Relaxed point defects in Zr2Si2Te3S4 (P-1)

Each is one defect in a periodic cell, named by the atoms that it adds and removes. Nearby atoms may have rearranged, and its site needn't be the most stable one. Unless it was free, the lattice is the bulk crystal's, which may come from another functional.

One Zr vacancy (S24Si12Te18Zr11, charge -4), relaxed in r2SCAN+rVV10:
65
Lattice="0.0099 -12.6625 0.0759 -11.2289 -6.3344 0.0441 4.1745 -5.2241 -13.1491" pbc="T T T"
Si 3.12 -9.655 -12.779
Si -4.365 -22.312 -12.678
Si -0.661 -19.787 -12.654
Si -0.622 -15.976 -12.707
Si -4.417 -13.471 -12.721
Si 3.077 -13.455 -12.661
Te 2.929 -7.509 -11.461
Te -4.561 -20.174 -11.353
Te -4.607 -15.623 -11.406
Te -0.843 -13.824 -11.407
Te -0.868 -9.283 -11.422
Te 2.866 -15.597 -11.335
Te -4.824 -11.546 -11.152
Te -1.016 -17.861 -11.073
Te 2.679 -11.51 -11.118
S 0.083 -16.365 -7.981
S -1.653 -13.147 -7.954
S 2.086 -13.115 -7.969
S -7.087 -10.073 -8.045
S -3.49 -10.001 -7.958
S 0.23 -9.997 -7.951
S -1.659 -6.838 -7.987
S 2.085 -6.824 -8.001
S -5.39 -19.48 -7.919
S -7.268 -16.326 -7.909
S -3.543 -16.341 -7.913
S -5.379 -13.181 -7.944
Zr -3.525 -5.787 -6.556
Zr 0.301 -5.638 -6.559
Zr -7.344 -18.585 -6.481
Zr -5.408 -15.275 -6.496
Zr -1.541 -15.272 -6.493
Zr 0.299 -12.242 -6.515
Zr -3.52 -12.114 -6.519
Zr -7.344 -11.977 -6.523
Zr -5.502 -8.946 -6.543
Zr -1.637 -8.937 -6.541
Zr 2.093 -8.944 -6.539
S -5.379 -17.381 -5.059
S -7.276 -14.22 -5.083
S -3.554 -14.223 -5.074
S -9.132 -11.11 -5.067
S -5.385 -11.072 -5.087
S -1.664 -11.034 -5.098
S -7.126 -7.855 -5.056
S -3.501 -7.887 -5.114
S 0.227 -7.892 -5.125
S -1.653 -4.741 -5.122
S -9.127 -17.399 -5.036
S 0.045 -14.144 -4.992
Te -6.027 -6.361 -1.96
Te -9.723 -12.711 -1.914
Te -2.221 -12.676 -1.882
Te -9.911 -8.625 -1.697
Te -2.484 -4.049 -1.679
Te -9.973 -16.711 -1.57
Te -6.175 -14.939 -1.613
Te -6.202 -10.398 -1.625
Te -2.437 -8.598 -1.627
Si -10.121 -10.766 -0.371
Si -6.384 -4.434 -0.381
Si -2.679 -1.91 -0.355
Si -10.165 -14.566 -0.253
Si -2.627 -10.751 -0.313
Si -6.422 -8.245 -0.325

One Si vacancy (S24Si11Te18Zr12, charge +2), relaxed in r2SCAN+rVV10:
65
Lattice="0.0099 -12.6625 0.0759 -11.2289 -6.3344 0.0441 4.1745 -5.2241 -13.1491" pbc="T T T"
Si -4.351 -13.446 -12.69
Si -0.671 -19.766 -12.637
Si -0.577 -15.926 -12.572
Si -4.222 -9.592 -12.462
Te 2.901 -12.338 -12.39
Te 3.383 -16.08 -11.722
Te -4.611 -15.662 -11.498
Te 2.943 -7.828 -11.544
Te -0.862 -9.287 -11.441
Te -0.791 -13.758 -11.294
Te -4.406 -20.038 -11.183
Te -1.066 -17.856 -11.042
Te -4.612 -11.589 -10.985
S 0.181 -16.302 -7.952
S -7.299 -9.979 -7.981
S -1.711 -6.845 -7.977
S 2.044 -6.828 -8.01
S -7.309 -16.339 -7.925
S -3.559 -16.334 -7.925
S -5.425 -13.163 -7.94
S -1.694 -13.127 -7.898
S 2.048 -13.136 -7.928
S -3.568 -9.982 -7.929
S 0.166 -10.004 -7.937
S -5.441 -19.482 -7.85
Zr 2.047 -8.943 -6.552
Zr 0.182 -5.767 -6.583
Zr -3.557 -18.433 -6.454
Zr -5.438 -15.274 -6.505
Zr -1.692 -15.265 -6.501
Zr 2.052 -15.269 -6.524
Zr -7.32 -12.107 -6.545
Zr -3.57 -12.105 -6.477
Zr 0.181 -12.101 -6.463
Zr -5.442 -8.941 -6.5
Zr -1.694 -8.933 -6.499
Zr -7.309 -18.437 -6.434
S -7.318 -14.209 -5.085
S -3.567 -14.238 -5.06
S 0.18 -14.235 -5.064
S -9.18 -11.055 -5.092
S -5.464 -11.072 -5.084
S -7.338 -7.906 -5.089
S -3.577 -7.882 -5.063
S 0.188 -7.869 -5.114
S -1.673 -4.73 -5.149
S -9.174 -17.365 -5
S -5.429 -17.364 -5.023
S -1.7 -11.039 -5.042
Te -9.423 -12.789 -1.915
Te -2.318 -12.612 -1.897
Te -5.991 -6.37 -1.923
Te -2.587 -3.909 -1.866
Te -9.766 -8.515 -1.737
Te -6.208 -14.93 -1.605
Te -6.002 -10.339 -1.587
Te -2.381 -8.364 -1.497
Te -10.495 -16.641 -0.789
Si -9.966 -10.736 -0.566
Si -6.373 -4.423 -0.414
Si -2.632 -10.666 -0.296
Si -6.332 -8.226 -0.252
Si -2.686 -1.879 -0.347
Si -0.979 -4.501 -0.057
Si -10.097 -14.204 0.044

One Te vacancy (S24Si12Te17Zr12, charge +2), relaxed in r2SCAN+rVV10:
65
Lattice="0.0099 -12.6625 0.0759 -11.2289 -6.3344 0.0441 4.1745 -5.2241 -13.1491" pbc="T T T"
Si 1.725 -7.213 -13.086
Si 3.245 -9.893 -12.911
Si -4.519 -22.368 -12.765
Si -4.368 -13.453 -12.792
Si -0.494 -19.747 -12.383
Si -0.314 -15.92 -12.265
Te -4.115 -15.872 -11.925
Te -5.361 -20.317 -11.551
Te 2.463 -11.895 -11.578
Te -5.178 -11.609 -11.296
Te -1.004 -9.192 -11.184
Te 3.187 -8.055 -11.191
Te -0.81 -13.747 -11.098
Te -0.971 -17.831 -10.821
S -5.388 -19.435 -7.976
S -7.253 -16.252 -7.995
S 2.055 -13.122 -7.993
S -7.288 -9.952 -8
S -3.537 -9.978 -7.966
S 0.188 -9.961 -7.995
S -1.662 -6.784 -7.994
S 2.064 -6.736 -8.009
S -3.514 -16.237 -7.922
S 0.178 -16.248 -7.895
S -5.4 -13.093 -7.915
S -1.703 -13.103 -7.864
Zr -7.268 -18.386 -6.571
Zr -5.42 -8.882 -6.592
Zr -1.682 -8.893 -6.556
Zr 2.072 -8.889 -6.63
Zr 0.192 -5.723 -6.554
Zr -3.538 -18.374 -6.529
Zr -5.414 -15.221 -6.492
Zr 2.088 -15.216 -6.532
Zr -7.295 -12.058 -6.509
Zr 0.204 -12.049 -6.521
Zr -1.668 -15.208 -6.409
Zr -3.552 -12.05 -6.441
S 0.21 -7.87 -5.155
S -7.28 -7.816 -5.156
S -3.565 -7.823 -5.158
S -5.416 -17.355 -5.082
S -9.114 -17.332 -5.149
S -7.316 -14.185 -5.089
S 0.234 -14.145 -5.055
S -9.163 -10.99 -5.088
S -5.447 -10.964 -5.066
S -1.652 -10.974 -5.062
S -1.687 -4.707 -5.121
S -3.57 -14.18 -5.008
Te -9.701 -12.863 -2.198
Te -3.165 -9.13 -2.05
Te -9.746 -16.89 -1.901
Te -9.693 -8.772 -1.832
Te -5.718 -6.189 -1.718
Te -2.431 -3.872 -1.617
Te -6.081 -14.762 -1.316
Te -1.596 -12.743 -1.268
Te -6.005 -10.275 -1.204
Si -10.456 -14.784 -0.742
Si -10.026 -10.968 -0.63
Si -6.442 -4.279 -0.179
Si -2.382 -10.664 -0.109
Si -1.457 -8.53 -0.091
Si -6.287 -7.976 -0.068

One S vacancy (S23Si12Te18Zr12, charge +2), loosely relaxed in r2SCAN+rVV10:
65
Lattice="0.0099 -12.6625 0.0759 -11.2289 -6.3344 0.0441 4.1745 -5.2241 -13.1491" pbc="T T T"
Si 3.109 -9.662 -12.752
Si -0.668 -19.75 -12.658
Si -0.632 -16.001 -12.731
Si -4.423 -13.421 -12.665
Si 3.049 -13.417 -12.676
Si -4.368 -22.298 -12.64
Te 2.962 -7.484 -11.471
Te -4.61 -15.576 -11.356
Te 2.864 -15.582 -11.381
Te -0.758 -13.825 -11.443
Te -0.849 -9.249 -11.43
Te -4.549 -20.144 -11.326
Te 2.518 -11.504 -11.153
Te -1.164 -17.842 -11.116
Te -4.928 -11.502 -11.138
S 2.073 -6.843 -8.069
S 0.29 -16.291 -7.972
S -5.395 -13.241 -8.008
S -1.649 -13.171 -8.029
S -7.178 -9.987 -7.951
S 0.172 -9.973 -7.996
S -7.314 -16.416 -7.907
S -3.463 -16.428 -7.907
S 2.126 -13.098 -7.921
S -3.603 -9.982 -7.945
S -1.688 -6.766 -7.947
Zr -5.396 -15.351 -6.561
Zr -7.29 -12.201 -6.6
Zr -3.51 -12.212 -6.586
Zr 0.133 -12.081 -6.563
Zr -1.702 -8.924 -6.562
Zr 2.015 -8.887 -6.572
Zr 0.297 -5.738 -6.596
Zr -9.09 -21.587 -6.481
Zr -1.578 -15.235 -6.546
Zr -5.393 -9.225 -6.351
Zr -7.534 -18.302 -6.278
Zr -3.256 -5.641 -6.335
S -5.394 -17.493 -5.152
S -7.201 -7.861 -5.173
S -3.602 -7.855 -5.162
S -3.532 -14.258 -5.122
S -7.271 -14.245 -5.124
S 0.228 -14.205 -5.103
S -9.1 -11.051 -5.124
S -1.697 -11.056 -5.131
S 0.197 -7.882 -5.139
S -5.404 -11.204 -5.029
S -1.517 -4.655 -5.02
S -9.265 -17.329 -4.947
Te -9.619 -12.707 -1.854
Te -2.116 -12.699 -1.888
Te -5.896 -6.362 -1.905
Te -2.448 -8.624 -1.656
Te -6.179 -14.958 -1.623
Te -6.287 -10.383 -1.59
Te -9.941 -8.625 -1.626
Te -2.521 -4.053 -1.633
Te -10.032 -16.712 -1.506
Si -2.634 -10.788 -0.358
Si -6.386 -4.44 -0.377
Si -2.675 -1.878 -0.353
Si -10.117 -10.786 -0.326
Si -6.427 -8.217 -0.3
Si -10.169 -14.533 -0.222

One S vacancy (S23Si12Te18Zr12, charge +4), relaxed in r2SCAN+rVV10:
65
Lattice="0.0099 -12.6625 0.0759 -11.2289 -6.3344 0.0441 4.1745 -5.2241 -13.1491" pbc="T T T"
Si 3.086 -9.695 -12.761
Si -0.683 -19.712 -12.668
Si -0.657 -16.004 -12.745
Si -4.452 -13.398 -12.652
Si 3.064 -13.402 -12.686
Si -4.365 -22.34 -12.631
Te 2.972 -7.516 -11.471
Te -4.596 -15.561 -11.358
Te 2.883 -15.575 -11.404
Te -0.76 -13.839 -11.437
Te -0.792 -9.217 -11.441
Te -4.51 -20.178 -11.308
Te 2.468 -11.511 -11.154
Te -1.259 -17.824 -11.132
Te -4.985 -11.504 -11.112
S 2.082 -6.845 -8.073
S 0.267 -16.31 -7.979
S -5.394 -13.225 -8.008
S -1.647 -13.163 -8.04
S 0.183 -9.985 -8.001
S -7.305 -16.426 -7.912
S -3.475 -16.438 -7.904
S 2.132 -13.106 -7.918
S -7.174 -9.976 -7.948
S -3.601 -9.968 -7.938
S -1.706 -6.787 -7.947
Zr -5.398 -15.344 -6.562
Zr -1.585 -15.223 -6.563
Zr -7.287 -12.194 -6.602
Zr -3.499 -12.2 -6.597
Zr 0.136 -12.087 -6.566
Zr 2.023 -8.898 -6.586
Zr 0.299 -5.758 -6.619
Zr -9.098 -21.599 -6.49
Zr -1.684 -8.939 -6.549
Zr -7.53 -18.306 -6.26
Zr -5.392 -9.223 -6.328
Zr -3.257 -5.646 -6.322
S -7.217 -7.871 -5.161
S -5.392 -17.478 -5.136
S -3.522 -14.254 -5.131
S -7.272 -14.243 -5.132
S 0.226 -14.208 -5.111
S -9.11 -11.063 -5.132
S -1.683 -11.063 -5.12
S -3.587 -7.864 -5.147
S 0.215 -7.878 -5.139
S -9.281 -17.325 -4.953
S -5.395 -11.223 -5.03
S -1.497 -4.647 -5.045
Te -2.054 -12.692 -1.895
Te -5.839 -6.362 -1.896
Te -9.524 -12.71 -1.842
Te -2.445 -8.629 -1.658
Te -6.235 -14.97 -1.608
Te -6.331 -10.34 -1.601
Te -9.997 -8.643 -1.605
Te -2.553 -4.013 -1.645
Te -10.018 -16.693 -1.505
Si -2.637 -10.793 -0.369
Si -6.369 -4.46 -0.365
Si -2.674 -1.838 -0.353
Si -10.123 -10.818 -0.314
Si -6.439 -8.179 -0.284
Si -10.135 -14.517 -0.215

One interstitial Zr atom (S24Si12Te18Zr13, charge +2, atomic moments summing to 1.2 μB), relaxed in r2SCAN+rVV10:
67
Lattice="0.0099 -12.6625 0.0759 -11.2289 -6.3344 0.0441 4.1745 -5.2241 -13.1491" pbc="T T T"
Si 2.958 -13.674 -12.883
Si -4.479 -22.524 -12.668
Si -0.74 -16.155 -12.681
Si 3.197 -9.824 -12.746
Si -4.456 -13.635 -12.649
Si -0.701 -19.953 -12.542
Te 2.808 -15.796 -11.452
Te -4.752 -20.303 -11.358
Te -0.805 -13.991 -11.418
Te 2.942 -7.756 -11.36
Te -4.586 -15.799 -11.345
Te -0.988 -9.425 -11.299
Te 2.538 -11.815 -11.233
Te -4.969 -11.698 -11.125
Te -1.101 -17.988 -11.029
Zr -7.185 -20.384 -9.381
S -7.207 -9.852 -8.11
S -5.385 -19.236 -7.998
S 0.31 -16.147 -7.955
S -5.348 -13.013 -7.98
S -1.588 -12.99 -7.982
S 2.197 -13.003 -8.016
S -3.463 -9.826 -8.036
S 0.282 -9.829 -7.986
S -1.609 -6.674 -8.01
S 2.142 -6.646 -8.014
S -7.209 -16.185 -7.925
S -3.461 -16.162 -7.945
Zr -3.494 -11.939 -6.561
Zr -5.322 -8.782 -6.614
Zr -1.602 -8.776 -6.565
Zr 0.285 -5.613 -6.585
Zr -3.405 -18.269 -6.484
Zr -9.078 -15.08 -6.529
Zr -5.34 -15.078 -6.513
Zr -1.603 -15.119 -6.538
Zr -7.201 -11.918 -6.538
Zr 0.214 -11.926 -6.545
Zr -9.099 -21.443 -6.422
Zr -7.211 -18.204 -6.346
S -7.19 -7.764 -5.15
S -9.115 -17.233 -5.069
S -3.468 -14.052 -5.104
S 0.264 -14.052 -5.089
S -7.22 -14.03 -5.087
S -9.095 -10.898 -5.088
S -5.327 -10.877 -5.13
S -1.6 -10.908 -5.112
S -3.487 -7.732 -5.149
S 0.265 -7.734 -5.141
S -1.603 -4.569 -5.148
S -5.31 -17.231 -5.044
Te -9.658 -12.876 -1.928
Te -6.04 -6.469 -1.865
Te -2.131 -12.974 -1.813
Te -2.557 -8.838 -1.818
Te -10.027 -16.944 -1.602
Te -6.306 -10.533 -1.593
Te -9.941 -8.829 -1.627
Te -6.242 -15.075 -1.488
Te -2.564 -4.307 -1.525
Si -2.828 -10.982 -0.519
Si -10.257 -14.756 -0.398
Si -10.047 -10.984 -0.33
Si -6.46 -8.37 -0.281
Si -6.462 -4.568 -0.276
Si -2.712 -2.148 -0.222

One interstitial Zr atom (S24Si12Te18Zr13, charge +4), relaxed in r2SCAN+rVV10:
67
Lattice="0.0099 -12.6625 0.0759 -11.2289 -6.3344 0.0441 4.1745 -5.2241 -13.1491" pbc="T T T"
Si 2.973 -13.613 -12.921
Si -4.476 -22.433 -12.675
Si -0.749 -16.102 -12.657
Si 3.241 -9.777 -12.742
Si -4.444 -13.539 -12.63
Si -0.689 -19.876 -12.517
Te 2.849 -15.754 -11.489
Te -4.767 -20.189 -11.379
Te -0.761 -13.923 -11.418
Te 3 -7.705 -11.363
Te -4.566 -15.708 -11.328
Te -1 -9.346 -11.272
Te 2.525 -11.788 -11.233
Te -5 -11.6 -11.127
Te -1.159 -17.923 -11.013
Zr -7.193 -20.343 -9.492
S -7.202 -9.78 -8.104
S -5.413 -19.365 -7.965
S -3.458 -16.24 -7.965
S -5.37 -13.074 -8.009
S 2.201 -13.075 -7.995
S -1.594 -13.035 -7.999
S -3.514 -9.85 -7.986
S 0.26 -9.904 -8.007
S -1.622 -6.715 -8.012
S 2.131 -6.716 -8.045
S -7.225 -16.279 -7.926
S 0.321 -16.184 -7.936
Zr -9.115 -15.173 -6.553
Zr -5.335 -15.175 -6.552
Zr -1.605 -15.14 -6.553
Zr -7.227 -12.092 -6.568
Zr -3.491 -12.01 -6.599
Zr -1.611 -8.819 -6.584
Zr 0.28 -5.676 -6.61
Zr -3.362 -18.268 -6.456
Zr 0.177 -11.947 -6.519
Zr -9.131 -21.504 -6.358
Zr -5.308 -8.851 -6.447
Zr -7.224 -18.279 -6.326
S 0.262 -7.787 -5.159
S -9.132 -17.281 -5.059
S -5.311 -17.274 -5.054
S -7.228 -14.104 -5.118
S -3.484 -14.106 -5.132
S 0.26 -14.078 -5.09
S -9.063 -10.967 -5.126
S -5.388 -10.967 -5.148
S -1.634 -10.944 -5.119
S -7.22 -7.806 -5.081
S -3.487 -7.749 -5.136
S -1.585 -4.596 -5.144
Te -9.56 -12.799 -1.943
Te -2.105 -12.949 -1.819
Te -2.592 -8.797 -1.814
Te -6.028 -6.387 -1.849
Te -10.02 -16.881 -1.616
Te -6.307 -10.449 -1.572
Te -9.91 -8.768 -1.619
Te -6.199 -15.006 -1.486
Te -2.561 -4.267 -1.487
Si -2.861 -10.966 -0.556
Si -10.243 -14.674 -0.452
Si -9.999 -10.93 -0.331
Si -6.442 -8.277 -0.26
Si -6.45 -4.487 -0.265
Si -2.695 -2.096 -0.196

One interstitial Zr atom (S24Si12Te18Zr13, charge -2), loosely relaxed in r2SCAN+rVV10:
67
Lattice="0.0099 -12.6625 0.0759 -11.2289 -6.3344 0.0441 4.1745 -5.2241 -13.1491" pbc="T T T"
Si 3.005 -13.692 -12.814
Si 3.134 -9.83 -12.716
Si -4.478 -22.537 -12.633
Si -0.788 -16.158 -12.628
Si -4.484 -13.645 -12.62
Si -0.728 -19.966 -12.478
Te 2.898 -15.837 -11.449
Te -4.769 -20.374 -11.283
Te -4.647 -15.8 -11.303
Te -0.909 -14.012 -11.321
Te -0.995 -9.454 -11.251
Te 2.894 -7.762 -11.31
Te 2.571 -11.81 -11.186
Te -4.907 -11.715 -11.061
Te -1.152 -18.003 -10.962
Zr -7.189 -20.336 -9.113
S -7.188 -9.912 -8.107
S -5.256 -19.237 -8.028
S -7.207 -16.14 -7.951
S 2.057 -13.008 -8.047
S -3.434 -9.852 -7.975
S -3.465 -16.156 -7.873
S 0.268 -16.179 -7.92
S -5.321 -13.02 -7.907
S -1.598 -13.009 -7.89
S 0.29 -9.837 -7.93
S -1.591 -6.707 -7.923
S 2.133 -6.656 -7.944
Zr -7.216 -18.365 -6.551
Zr -5.395 -8.739 -6.63
Zr -9.004 -21.439 -6.5
Zr -9.054 -15.122 -6.472
Zr 0.377 -12.007 -6.49
Zr -3.46 -11.942 -6.474
Zr -7.191 -11.822 -6.498
Zr -1.595 -8.807 -6.481
Zr 0.274 -5.612 -6.509
Zr -3.581 -18.35 -6.445
Zr -5.369 -15.118 -6.441
Zr -1.596 -15.139 -6.442
S -5.313 -10.874 -5.073
S -3.485 -7.771 -5.075
S 0.283 -7.754 -5.07
S -7.212 -7.748 -5.081
S -1.614 -4.591 -5.105
S -9.049 -17.23 -5.035
S -5.371 -17.233 -5.006
S -3.477 -14.077 -5.023
S 0.292 -14.095 -5.03
S -7.221 -14.036 -5.034
S -9.097 -10.895 -5.038
S -1.576 -10.926 -5.043
Te -9.684 -12.861 -1.88
Te -2.295 -12.922 -1.766
Te -6.065 -6.487 -1.839
Te -2.564 -8.845 -1.716
Te -9.97 -16.919 -1.597
Te -6.322 -10.532 -1.567
Te -9.988 -8.8 -1.593
Te -6.233 -15.087 -1.45
Te -2.591 -4.252 -1.518
Si -10.213 -14.761 -0.33
Si -10.108 -10.959 -0.295
Si -2.833 -10.947 -0.332
Si -6.486 -8.387 -0.24
Si -6.464 -4.583 -0.238
Si -2.747 -2.116 -0.178

One interstitial Zr atom (S24Si12Te18Zr13, charge -4), loosely relaxed in r2SCAN+rVV10:
67
Lattice="0.0099 -12.6625 0.0759 -11.2289 -6.3344 0.0441 4.1745 -5.2241 -13.1491" pbc="T T T"
Si -4.206 -22.056 -12.754
Si -0.52 -15.879 -12.781
Si 3.103 -13.411 -12.845
Si -0.502 -19.573 -12.55
Si -4.314 -13.262 -12.641
Si 3.149 -9.407 -11.963
Te 3.037 -15.612 -11.596
Te 3.338 -6.195 -11.591
Te -4.545 -19.956 -11.428
Te -0.642 -13.743 -11.45
Te -0.862 -9.028 -11.273
Te -1.21 -17.648 -11.135
Te -4.602 -15.284 -11.135
Te 2.709 -11.737 -11.11
Te -4.465 -11.255 -11.146
Zr -7.32 -14.44 -9.388
S 1.941 -7.042 -8.263
S -7.299 -16.605 -8.152
S -5.43 -13.306 -8.196
S -7.326 -10.142 -8.071
S -3.545 -16.542 -7.996
S 0.175 -16.489 -7.957
S 2.02 -13.353 -7.968
S -3.603 -10.154 -7.973
S 0.135 -10.218 -8.046
S -1.736 -7.03 -8.024
S -5.436 -19.67 -7.918
S -1.721 -13.375 -7.949
Zr -5.523 -15.427 -6.655
Zr -7.359 -12.376 -6.721
Zr 2.102 -9.115 -6.703
Zr 0.292 -6.037 -6.655
Zr -3.756 -12.393 -6.596
Zr -1.705 -9.152 -6.577
Zr -5.5 -9.134 -6.554
Zr -3.584 -5.945 -6.561
Zr 2.054 -2.809 -6.614
Zr -7.298 -18.492 -6.516
Zr -1.72 -15.495 -6.499
Zr 0.152 -12.293 -6.544
S -9.179 -11.261 -5.153
S -5.52 -11.267 -5.151
S -1.754 -11.256 -5.164
S 0.185 -8.108 -5.169
S -1.676 -4.954 -5.161
S -9.212 -17.565 -5.103
S -5.43 -17.533 -5.067
S -7.352 -14.408 -5.148
S -3.614 -14.447 -5.112
S 0.165 -14.418 -5.088
S -7.341 -8.061 -5.128
S -3.596 -8.083 -5.139
Te -2.28 -12.707 -2.028
Te -9.689 -12.371 -1.758
Te -2.385 -8.596 -1.809
Te -5.849 -6.212 -1.847
Te -9.735 -16.508 -1.702
Te -5.889 -14.775 -1.599
Te -6.215 -10.241 -1.613
Te -9.924 -8.537 -1.497
Te -2.312 -3.991 -1.057
Si -2.55 -10.749 -0.495
Si -10.125 -14.396 -0.349
Si -6.326 -8.123 -0.266
Si -6.197 -4.221 -0.335
Si -2.486 -1.654 -0.16
Si -10.297 -10.599 -0.034

One interstitial Zr atom (S24Si12Te18Zr13, charge +3, atomic moments summing to 0.6 μB), loosely relaxed in r2SCAN+rVV10:
67
Lattice="0.0099 -12.6625 0.0759 -11.2289 -6.3344 0.0441 4.1745 -5.2241 -13.1491" pbc="T T T"
Si 2.968 -13.686 -12.909
Si 3.206 -9.828 -12.754
Si -4.493 -22.523 -12.666
Si -0.754 -16.173 -12.664
Si -4.457 -13.635 -12.642
Si -0.706 -19.96 -12.534
Te 2.828 -15.806 -11.46
Te -4.767 -20.286 -11.363
Te -0.801 -14.004 -11.412
Te 2.949 -7.77 -11.358
Te -4.578 -15.808 -11.345
Te 2.496 -11.837 -11.257
Te -1 -9.431 -11.29
Te -4.985 -11.697 -11.122
Te -1.125 -18.003 -11.018
Zr -7.218 -20.328 -9.441
S -7.161 -9.781 -8.107
S 2.145 -6.644 -8.05
S -5.417 -19.299 -7.985
S -3.454 -16.172 -7.952
S 0.311 -16.136 -7.965
S -5.351 -13.016 -7.987
S -1.577 -12.975 -8.008
S 2.195 -12.984 -8.006
S -3.489 -9.802 -7.98
S 0.278 -9.828 -8.008
S -1.613 -6.658 -8.002
S -7.207 -16.202 -7.922
Zr -7.235 -11.982 -6.563
Zr -3.467 -11.961 -6.585
Zr -1.57 -8.774 -6.575
Zr 0.3 -5.613 -6.602
Zr -3.346 -18.199 -6.461
Zr -9.095 -15.103 -6.548
Zr -5.333 -15.081 -6.522
Zr -1.583 -15.073 -6.548
Zr 0.224 -11.915 -6.537
Zr -5.278 -8.784 -6.454
Zr -9.101 -21.443 -6.44
Zr -7.204 -18.208 -6.328
S -9.119 -17.221 -5.062
S -7.234 -14.035 -5.106
S -3.469 -14.047 -5.108
S 0.265 -14.046 -5.095
S -9.088 -10.897 -5.112
S -5.37 -10.896 -5.148
S -1.612 -10.899 -5.12
S -7.223 -7.755 -5.114
S -3.472 -7.689 -5.136
S 0.276 -7.726 -5.147
S -1.576 -4.536 -5.144
S -5.301 -17.22 -5.046
Te -9.634 -12.873 -1.943
Te -6.043 -6.469 -1.854
Te -2.11 -12.994 -1.805
Te -2.584 -8.864 -1.811
Te -10.034 -16.951 -1.608
Te -6.311 -10.539 -1.582
Te -9.936 -8.838 -1.623
Te -6.244 -15.08 -1.482
Te -2.573 -4.321 -1.515
Si -2.851 -11.014 -0.524
Si -10.246 -14.751 -0.425
Si -10.034 -10.996 -0.333
Si -6.458 -8.37 -0.272
Si -6.472 -4.57 -0.267
Si -2.717 -2.16 -0.213

One interstitial Zr atom (S24Si12Te18Zr13, charge -1, atomic moments summing to 0.6 μB), relaxed in r2SCAN+rVV10:
67
Lattice="0.0099 -12.6625 0.0759 -11.2289 -6.3344 0.0441 4.1745 -5.2241 -13.1491" pbc="T T T"
Si 2.99 -13.684 -12.819
Si -4.482 -9.872 -12.705
Si 3.144 -9.826 -12.71
Si -0.778 -16.152 -12.634
Si -4.48 -13.641 -12.616
Si -0.722 -19.955 -12.484
Te 2.865 -15.822 -11.443
Te -4.762 -20.36 -11.289
Te -4.635 -15.797 -11.3
Te -0.882 -14.003 -11.338
Te -0.99 -9.437 -11.251
Te 2.903 -7.758 -11.308
Te 2.565 -11.808 -11.186
Te -4.917 -11.71 -11.065
Te -1.137 -17.991 -10.969
Zr -7.19 -20.368 -9.149
S -7.201 -9.92 -8.093
S -5.292 -19.219 -8.014
S 2.088 -12.999 -8.032
S -3.445 -9.851 -7.996
S -7.211 -16.161 -7.931
S -3.465 -16.159 -7.877
S 0.28 -16.177 -7.925
S -5.325 -13.023 -7.908
S -1.597 -13.013 -7.898
S 0.287 -9.839 -7.923
S -1.596 -6.71 -7.935
S 2.131 -6.659 -7.945
Zr -5.382 -8.756 -6.643
Zr -9.029 -21.445 -6.481
Zr -7.214 -18.317 -6.466
Zr -3.523 -18.35 -6.452
Zr -1.602 -15.153 -6.454
Zr -9.054 -15.106 -6.47
Zr 0.31 -12.005 -6.492
Zr -3.481 -11.934 -6.477
Zr -7.198 -11.829 -6.488
Zr -1.603 -8.82 -6.491
Zr 0.281 -5.612 -6.51
Zr -5.369 -15.106 -6.446
S -5.313 -10.876 -5.068
S -7.202 -7.771 -5.096
S -3.488 -7.775 -5.087
S 0.272 -7.758 -5.079
S -1.619 -4.603 -5.101
S -5.354 -17.255 -5.01
S -9.069 -17.249 -5.04
S -3.479 -14.076 -5.034
S 0.28 -14.099 -5.032
S -7.22 -14.046 -5.028
S -9.105 -10.896 -5.03
S -1.578 -10.936 -5.039
Te -9.687 -12.863 -1.873
Te -2.245 -12.927 -1.763
Te -6.053 -6.482 -1.832
Te -2.557 -8.841 -1.736
Te -9.984 -16.923 -1.58
Te -6.321 -10.53 -1.564
Te -9.983 -8.804 -1.587
Te -2.586 -4.256 -1.507
Te -6.234 -15.081 -1.45
Si -2.831 -10.948 -0.367
Si -10.226 -14.758 -0.328
Si -10.098 -10.961 -0.288
Si -6.483 -8.382 -0.24
Si -6.458 -4.576 -0.236
Si -2.737 -2.117 -0.176

One interstitial Si atom (S24Si13Te18Zr12, charge +2), relaxed in r2SCAN+rVV10:
67
Lattice="0.0099 -12.6625 0.0759 -11.2289 -6.3344 0.0441 4.1745 -5.2241 -13.1491" pbc="T T T"
Si 2.978 -9.679 -12.76
Si -4.382 -22.308 -12.728
Si -4.426 -13.481 -12.736
Si 2.96 -13.443 -12.685
Si -0.495 -19.826 -12.56
Si -0.474 -15.932 -12.644
Te -4.579 -20.047 -11.492
Te -4.637 -15.751 -11.501
Te 2.957 -15.599 -11.371
Te -0.811 -13.808 -11.356
Te -0.873 -9.3 -11.362
Te 3.021 -7.525 -11.442
Te -4.821 -11.534 -11.17
Te -1.16 -17.838 -11.102
Te 2.618 -11.529 -11.118
S -5.396 -13.169 -7.953
S 2.095 -13.167 -7.957
S -7.263 -10.003 -7.964
S -3.524 -9.991 -7.966
S 0.226 -9.996 -7.96
S -1.656 -6.838 -7.985
S 2.088 -6.825 -7.977
S -5.392 -19.49 -7.903
S -7.261 -16.323 -7.922
S -3.518 -16.329 -7.935
S 0.23 -16.323 -7.934
S -1.657 -13.15 -7.936
Zr 0.218 -5.777 -6.556
Zr -9.129 -21.605 -6.459
Zr -7.262 -18.447 -6.475
Zr -3.52 -18.44 -6.479
Zr -9.135 -15.276 -6.486
Zr -5.391 -15.274 -6.496
Zr -1.65 -15.275 -6.506
Zr -7.265 -12.111 -6.513
Zr -3.527 -12.108 -6.518
Zr 0.222 -12.111 -6.519
Zr -5.398 -8.946 -6.534
Zr -1.656 -8.947 -6.534
S -9.13 -17.402 -5.057
S -7.268 -14.222 -5.057
S -3.522 -14.23 -5.067
S 0.217 -14.223 -5.076
S -9.138 -11.051 -5.082
S -5.393 -11.064 -5.087
S -1.652 -11.053 -5.082
S -7.271 -7.902 -5.1
S -3.534 -7.888 -5.105
S 0.214 -7.894 -5.103
S -1.653 -4.73 -5.137
S -5.391 -17.382 -5.042
Te -9.627 -12.721 -1.89
Te -2.181 -12.691 -1.918
Te -5.976 -6.366 -1.896
Te -9.925 -8.598 -1.708
Te -2.513 -8.623 -1.665
Te -2.589 -4.035 -1.674
Te -9.978 -16.755 -1.632
Te -6.156 -14.81 -1.487
Te -6.214 -10.514 -1.496
Si -10.295 -10.733 -0.433
Si -2.549 -1.881 -0.355
Si -10.313 -14.628 -0.347
Si -2.518 -10.779 -0.35
Si -6.408 -8.252 -0.26
Si -6.375 -4.418 -0.331
Si -7.482 -12.666 0.079
